Relaxed point defects in Zr8C7 (Fm-3m)

Each is one defect in a periodic cell, named by the atoms that it adds and removes. Nearby atoms may have rearranged, and its site needn't be the most stable one. Unless it was free, the lattice is the bulk crystal's, which may come from another functional.

One interstitial H atom (C28HZr32), relaxed in r2SCAN with the lattice free:
61
Lattice="0 0 -9.4178 9.4178 0 0 0 -9.4178 0" pbc="T T T"
Zr 2.353 -7.065 -7.064
C 4.708 -7.068 -7.061
Zr 7.063 -7.065 -7.064
C 9.417 -7.066 -7.064
C 2.353 -4.711 -7.064
C 7.063 -4.711 -7.064
Zr 9.417 -4.711 -7.117
Zr 2.353 -2.358 -7.064
C 4.708 -2.355 -7.061
Zr 7.063 -2.358 -7.064
C 9.417 -2.357 -7.064
C 2.355 -0.003 -7.061
Zr 4.708 -0.003 -7.137
C 7.06 -0.003 -7.061
Zr 4.708 -4.711 -7.01
Zr 9.417 -0.003 -7.01
C 2.355 -7.068 -4.709
C 7.06 -7.068 -4.709
Zr 9.417 -7.119 -4.709
Zr 4.708 -6.993 -4.709
Zr 2.406 -4.711 -4.709
C 4.708 -4.711 -4.709
Zr 7.009 -4.711 -4.709
C 2.355 -2.355 -4.709
Zr 4.708 -2.43 -4.709
C 7.06 -2.355 -4.709
Zr 9.417 -2.304 -4.709
Zr 2.28 -0.003 -4.709
H 4.708 -0.003 -4.709
Zr 7.136 -0.003 -4.709
C 9.417 -0.003 -4.709
Zr 2.353 -7.065 -2.354
C 4.708 -7.068 -2.357
Zr 7.063 -7.065 -2.354
C 9.417 -7.066 -2.354
C 2.353 -4.711 -2.354
Zr 4.708 -4.711 -2.407
C 7.063 -4.711 -2.354
Zr 2.353 -2.358 -2.354
C 4.708 -2.355 -2.357
Zr 7.063 -2.358 -2.354
C 9.417 -2.357 -2.354
C 2.355 -0.003 -2.357
C 7.06 -0.003 -2.357
Zr 9.417 -0.003 -2.407
Zr 9.417 -4.711 -2.3
Zr 4.708 -0.003 -2.281
C 2.353 -7.066 0
Zr 4.708 -7.119 0
C 7.063 -7.066 0
Zr 9.417 -7.012 0
Zr 2.299 -4.711 0
Zr 7.116 -4.711 0
C 9.417 -4.711 0
C 2.353 -2.357 0
C 7.063 -2.357 0
Zr 9.417 -2.411 0
Zr 4.708 -2.304 0
Zr 2.406 -0.003 0
C 4.708 -0.003 0
Zr 7.009 -0.003 0
